Relaxed structures: Sn(100) on Mo2C(111) (ζ-Fe2N structure)

The metal film is strained to fit the substrate, and the learned potential PET-MAD placed it. DFT then relaxed the substrate's upper half and the film's two nearest planes, with the rest of the film rigid.

The strained film alone (40 Sn atoms), relaxed in r2SCAN+rVV10:
40
Lattice="7.0197 0 0 0.6768 13.955 0 0 0 29.8668" pbc="T T F"
Sn 7.185 7.316 15.463
Sn 2.693 8.995 15.535
Sn 2.981 0.47 15.652
Sn 0.184 1.739 15.725
Sn 1.647 4.556 15.726
Sn 5.538 9.882 15.724
Sn 2.007 11.858 15.667
Sn 6.266 12.87 15.742
Sn 4.552 3.181 15.756
Sn 4.228 6.268 15.857
Sn 4.055 8.557 18.349
Sn 1.444 10.185 18.323
Sn 6.383 0.179 18.438
Sn 3.807 1.853 18.39
Sn 0.963 2.998 18.386
Sn 5.391 4.691 18.377
Sn 6.979 7.426 18.365
Sn 5.555 11.353 18.434
Sn 2.955 12.996 18.386
Sn 2.511 5.753 18.484
Sn 0.406 1.961 21.332
Sn 4.301 2.659 21.332
Sn 1.945 4.752 21.332
Sn 5.84 5.45 21.332
Sn 3.485 7.543 21.332
Sn 7.379 8.241 21.332
Sn 5.024 10.334 21.332
Sn 1.899 11.032 21.332
Sn 6.563 13.125 21.332
Sn 3.438 13.823 21.332
Sn 3.916 1.961 24.266
Sn 0.791 2.659 24.266
Sn 5.455 4.752 24.266
Sn 2.33 5.45 24.266
Sn 6.995 7.543 24.266
Sn 3.869 8.241 24.266
Sn 1.514 10.334 24.266
Sn 5.409 11.032 24.266
Sn 3.053 13.125 24.266
Sn 6.948 13.823 24.266

The substrate's slab alone (24 C and 48 Mo atoms), relaxed in r2SCAN+rVV10:
72
Lattice="7.0197 0 0 0.6768 13.955 0 0 0 29.8668" pbc="T T F"
Mo 2.748 0.836 5.5
Mo 6.596 7.814 5.5
Mo 5.554 0.463 6.064
C 4.188 2.102 6.064
C 2.575 5.329 6.086
Mo 2.382 7.441 6.064
C 1.017 9.079 6.064
C 6.423 12.306 6.086
Mo 4.606 5.487 6.278
Mo 1.435 12.465 6.278
Mo 0.549 5.262 6.609
Mo 4.397 12.239 6.609
C 0.608 3.217 6.891
Mo 2.688 3.382 6.911
C 4.456 10.195 6.891
Mo 6.536 10.36 6.911
C 6.091 6.743 7.039
C 2.92 13.72 7.039
Mo 5.583 3.144 7.264
Mo 2.412 10.121 7.264
Mo 0.728 1.204 7.472
Mo 4.576 8.181 7.472
Mo 3.727 0.91 8.03
Mo 0.555 7.887 8.03
Mo 2.688 6.031 8.271
Mo 6.537 13.009 8.271
Mo 5.586 5.739 8.809
Mo 2.415 12.717 8.809
Mo 0.778 3.809 9.06
Mo 4.626 10.787 9.06
C 0.285 0.193 9.286
C 5.719 3.682 9.286
C 4.134 7.171 9.286
C 2.548 10.659 9.286
Mo 3.641 3.549 9.51
Mo 7.489 10.526 9.51
Mo 5.911 1.667 9.886
Mo 2.739 8.644 9.886
C 3.815 1.529 10.08
C 2.189 4.955 10.085
C 0.644 8.506 10.08
C 6.038 11.933 10.085
Mo 1.723 1.365 10.323
Mo 5.571 8.343 10.323
Mo 0.777 6.442 10.542
Mo 4.625 13.42 10.542
Mo 3.652 6.126 11.07
Mo 7.5 13.103 11.07
Mo 5.789 4.29 11.322
Mo 2.618 11.267 11.322
Mo 1.767 3.978 11.904
Mo 5.615 10.956 11.904
Mo 3.939 2.05 12.102
Mo 0.767 9.027 12.102
C 7.273 5.431 12.305
C 4.102 12.409 12.305
Mo 6.83 1.809 12.451
C 1.894 1.969 12.479
Mo 3.658 8.786 12.451
C 5.742 8.946 12.479
Mo 5.796 6.903 12.749
Mo 2.625 13.881 12.749
Mo 1.738 6.68 13.077
Mo 5.586 13.657 13.077
C 5.339 3.107 13.29
Mo 3.959 4.73 13.29
C 3.768 6.837 13.263
C 2.167 10.084 13.29
Mo 0.788 11.708 13.29
C 7.616 13.814 13.263
Mo 6.779 4.368 13.855
Mo 3.608 11.346 13.855

The strained film alone (40 Sn atoms), relaxed in r2SCAN+rVV10:
40
Lattice="7.0197 0 0 0.6768 13.955 0 0 0 29.8668" pbc="T T F"
Sn 2.775 0.918 16.023
Sn 6.967 2.141 16.023
Sn 4.314 3.709 16.023
Sn 1.487 4.932 16.023
Sn 5.853 6.5 16.023
Sn 3.026 7.723 16.023
Sn 7.393 9.291 16.023
Sn 4.565 10.514 16.023
Sn 1.912 12.082 16.023
Sn 6.105 13.305 16.023
Sn 6.172 0.704 18.693
Sn 3.55 2.315 18.694
Sn 0.692 3.495 18.693
Sn 5.089 5.106 18.694
Sn 2.231 6.286 18.693
Sn 6.628 7.897 18.694
Sn 3.77 9.077 18.693
Sn 1.148 10.688 18.694
Sn 5.31 11.868 18.693
Sn 2.687 13.479 18.694
Sn 2.532 0.469 21.629
Sn 0.176 2.562 21.629
Sn 4.071 3.26 21.629
Sn 1.716 5.353 21.629
Sn 5.61 6.051 21.629
Sn 3.255 8.144 21.629
Sn 7.149 8.842 21.629
Sn 4.794 10.935 21.629
Sn 1.669 11.633 21.629
Sn 6.333 13.726 21.629
Sn 6.042 0.469 24.562
Sn 3.686 2.562 24.562
Sn 0.561 3.26 24.562
Sn 5.225 5.353 24.562
Sn 2.1 6.051 24.562
Sn 6.765 8.144 24.562
Sn 3.64 8.842 24.562
Sn 1.284 10.935 24.562
Sn 5.179 11.633 24.562
Sn 2.824 13.726 24.562
